Relaxed structures: Pnma BiF3(101) on Fm-3m SrF2(111)

1 cell of BiF3(101) on 4 of SrF2(111), with [010] along [1-21]; the film is strained by +1.2% and −1.0% in the plane and +0.0% along its normal. The learned potential PET-MAD placed the film on the substrate, for up to three pairs of terminations. DFT then relaxed up to 6 Å on each side of the interface, with the rest of the substrate held and the rest of the film rigid, and the same atoms of each slab alone.

The interface (20 Bi, 108 F and 24 Sr atoms), relaxed in r2SCAN+rVV10:
152
Lattice="0 7.0715 0 -8.1655 0 0 0 0 51.2" pbc="T T F"
F -8.161 0.002 6.761
F -4.078 0.002 6.761
F -6.12 3.538 6.761
F -2.037 3.538 6.761
Sr -6.122 1.178 7.577
Sr -2.039 1.178 7.577
Sr -8.164 4.714 7.577
Sr -4.081 4.714 7.577
F -8.162 2.357 8.415
F -4.079 2.357 8.415
F -6.12 5.893 8.415
F -2.038 5.893 8.415
F -6.123 1.18 10.053
F -2.04 1.18 10.053
F -8.164 4.716 10.053
F -4.081 4.716 10.053
Sr -4.085 2.357 10.893
Sr -0.002 2.357 10.893
Sr -6.126 5.893 10.893
Sr -2.043 5.893 10.893
F -4.083 0 11.73
F 0 0 11.73
F -6.124 3.536 11.73
F -2.041 3.536 11.73
F -4.083 2.357 13.396
F 0 2.357 13.396
F -6.124 5.893 13.396
F -2.041 5.893 13.396
Sr -4.083 0 14.23
Sr 0 0 14.23
Sr -6.124 3.536 14.23
Sr -2.041 3.536 14.23
F -6.124 1.179 15.063
F -2.041 1.179 15.063
F -4.083 4.714 15.063
F 0 4.714 15.063
F -4.083 0 16.73
F 0 0 16.73
F -6.124 3.536 16.73
F -2.041 3.536 16.73
Sr -6.124 1.179 17.563
Sr -2.041 1.179 17.563
Sr -4.083 4.714 17.563
Sr 0 4.714 17.563
F -4.083 2.357 18.397
F 0 2.357 18.397
F -6.124 5.893 18.397
F -2.041 5.893 18.397
F -6.124 1.179 20.064
F -2.041 1.179 20.064
F -4.083 4.714 20.064
F 0 4.714 20.064
Sr -8.157 2.353 20.898
Sr -4.091 2.35 20.884
Sr -6.123 5.897 20.923
Sr -2.04 5.895 20.877
F -4.078 0.006 21.735
F -0.002 0.003 21.747
F -2.046 3.512 21.735
F -6.12 3.543 21.759
F -2.042 5.892 23.313
F -8.116 2.313 23.394
F -4.127 2.324 23.382
F -6.117 5.933 23.417
Sr -2.079 3.508 24.178
Sr -4 0.009 24.253
Sr -0.062 0.007 24.253
Sr -6.102 3.507 24.254
F -8.16 4.625 24.883
F -2.014 1.243 25.037
F -4.096 4.704 24.979
F -6.159 1.059 25.305
F -2.027 5.419 26.025
F -6.144 4.987 26.391
F -4.575 2.668 26.508
F -4.184 7.021 26.774
F -7.682 2.576 26.883
F -8.035 7.064 26.987
Bi -0.255 4.803 27.208
Bi -4.164 4.827 27.375
Bi -5.952 1.299 27.591
F -2.049 3.313 27.596
F -1.957 5.966 28.445
Bi -1.637 1.166 28.528
F -5.754 3.436 28.661
F -5.785 6.073 28.688
F -3.839 1.221 29.228
F -7.8 1.272 29.54
F -8.114 4.689 29.493
F -3.808 4.773 29.967
F -1.953 2.626 30.293
F -1.855 0.137 30.555
Bi -6.031 4.804 30.642
F -5.564 0.006 31.173
F -5.579 2.54 31.164
Bi -1.695 4.823 31.19
Bi -3.582 1.28 31.624
F -7.933 3.526 31.646
F -7.929 6.102 31.642
Bi -7.338 1.289 32.117
F -3.38 3.523 32.362
F -3.392 6.112 32.354
F -1.55 1.272 32.937
F -5.788 4.797 33.024
F -5.317 1.282 33.448
F -1.396 4.831 33.543
F -7.742 2.589 34.113
F -7.728 7.06 34.115
Bi -3.773 4.819 34.349
F -3.183 0.012 34.828
F -3.18 2.587 34.839
Bi -7.527 4.825 34.849
Bi -1.186 1.28 35.295
F -5.537 3.526 35.318
F -5.533 6.102 35.313
Bi -4.942 1.289 35.788
F -0.984 3.523 36.033
F -0.996 6.112 36.025
F -7.32 1.272 36.608
F -3.392 4.797 36.695
F -2.921 1.282 37.119
F -7.165 4.831 37.215
F -5.346 2.589 37.784
F -5.332 7.06 37.787
Bi -1.378 4.819 38.021
F -0.788 0.012 38.499
F -0.785 2.587 38.511
Bi -5.131 4.825 38.521
Bi -6.971 1.288 38.971
F -3.154 3.547 38.973
F -3.154 6.101 38.971
Bi -2.665 1.288 39.502
F -6.762 3.559 39.727
F -6.77 6.093 39.716
F -4.881 1.291 40.109
F -0.971 4.827 40.418
F -0.434 1.288 40.901
F -4.747 4.822 40.98
F -2.945 2.611 41.413
F -2.94 7.04 41.411
Bi -7.284 4.822 41.643
F -6.537 2.627 42.175
F -6.539 7.032 42.159
Bi -2.923 4.818 42.284
F -0.689 3.529 42.826
F -0.684 6.122 42.839
Bi -4.361 1.282 42.925
Bi -8.134 1.284 43.086
F -4.125 3.498 43.569
F -4.142 6.145 43.558
F -2.39 1.28 43.846
F -6.189 1.275 44.391

The strained slab of Pnma BiF3(101) alone (20 Bi and 60 F atoms), relaxed in r2SCAN+rVV10:
80
Lattice="0 7.0715 0 -8.1655 0 0 0 0 32" pbc="T T F"
F -2.577 4.813 6.718
F -6.292 4.81 7.255
F -4.547 2.598 7.555
F -4.547 7.022 7.555
Bi -0.601 4.818 8.002
Bi -4.345 4.811 8.19
F -8.038 2.58 8.264
F -8.039 7.051 8.261
Bi -5.777 1.274 8.802
F -2.169 3.489 8.925
F -2.174 6.139 8.921
Bi -1.42 1.278 9.433
F -5.788 3.472 9.687
F -5.794 6.147 9.681
F -3.994 1.283 10.119
F -0.138 4.813 10.16
F -7.755 1.287 10.658
F -3.843 4.808 10.957
F -1.948 0.017 11.349
F -1.944 2.546 11.345
Bi -6.043 4.817 11.58
F -5.557 0.009 12.109
F -5.557 2.55 12.108
Bi -1.732 4.82 12.119
Bi -3.576 1.279 12.55
F -7.927 3.524 12.572
F -7.922 6.101 12.568
Bi -7.332 1.288 13.043
F -3.373 3.522 13.288
F -3.386 6.111 13.28
F -1.544 1.27 13.863
F -5.782 4.796 13.95
F -5.311 1.28 14.374
F -1.389 4.83 14.469
F -7.735 2.588 15.039
F -7.722 7.059 15.041
Bi -3.767 4.818 15.275
F -3.177 0.01 15.754
F -3.174 2.585 15.765
Bi -7.521 4.824 15.775
Bi -1.18 1.279 16.221
F -5.531 3.524 16.244
F -5.527 6.101 16.239
Bi -4.936 1.288 16.714
F -0.977 3.522 16.959
F -0.99 6.111 16.951
F -7.313 1.27 17.535
F -3.386 4.796 17.621
F -2.915 1.28 18.045
F -7.159 4.83 18.141
F -5.339 2.588 18.71
F -5.326 7.059 18.712
Bi -1.371 4.818 18.947
F -0.781 0.01 19.425
F -0.778 2.585 19.436
Bi -5.125 4.824 19.447
Bi -6.965 1.286 19.897
F -3.147 3.546 19.899
F -3.147 6.099 19.897
Bi -2.659 1.287 20.428
F -6.763 6.091 20.642
F -6.755 3.558 20.653
F -4.874 1.29 21.035
F -0.965 4.825 21.344
F -0.427 1.286 21.827
F -4.74 4.821 21.906
F -2.939 2.61 22.339
F -2.934 7.038 22.337
Bi -7.278 4.821 22.569
F -6.531 2.626 23.102
F -6.533 7.031 23.085
Bi -2.917 4.816 23.21
F -0.683 3.528 23.752
F -0.677 6.121 23.765
Bi -4.354 1.281 23.851
Bi -8.127 1.282 24.012
F -4.119 3.497 24.495
F -4.136 6.143 24.484
F -2.384 1.278 24.772
F -6.183 1.274 25.317
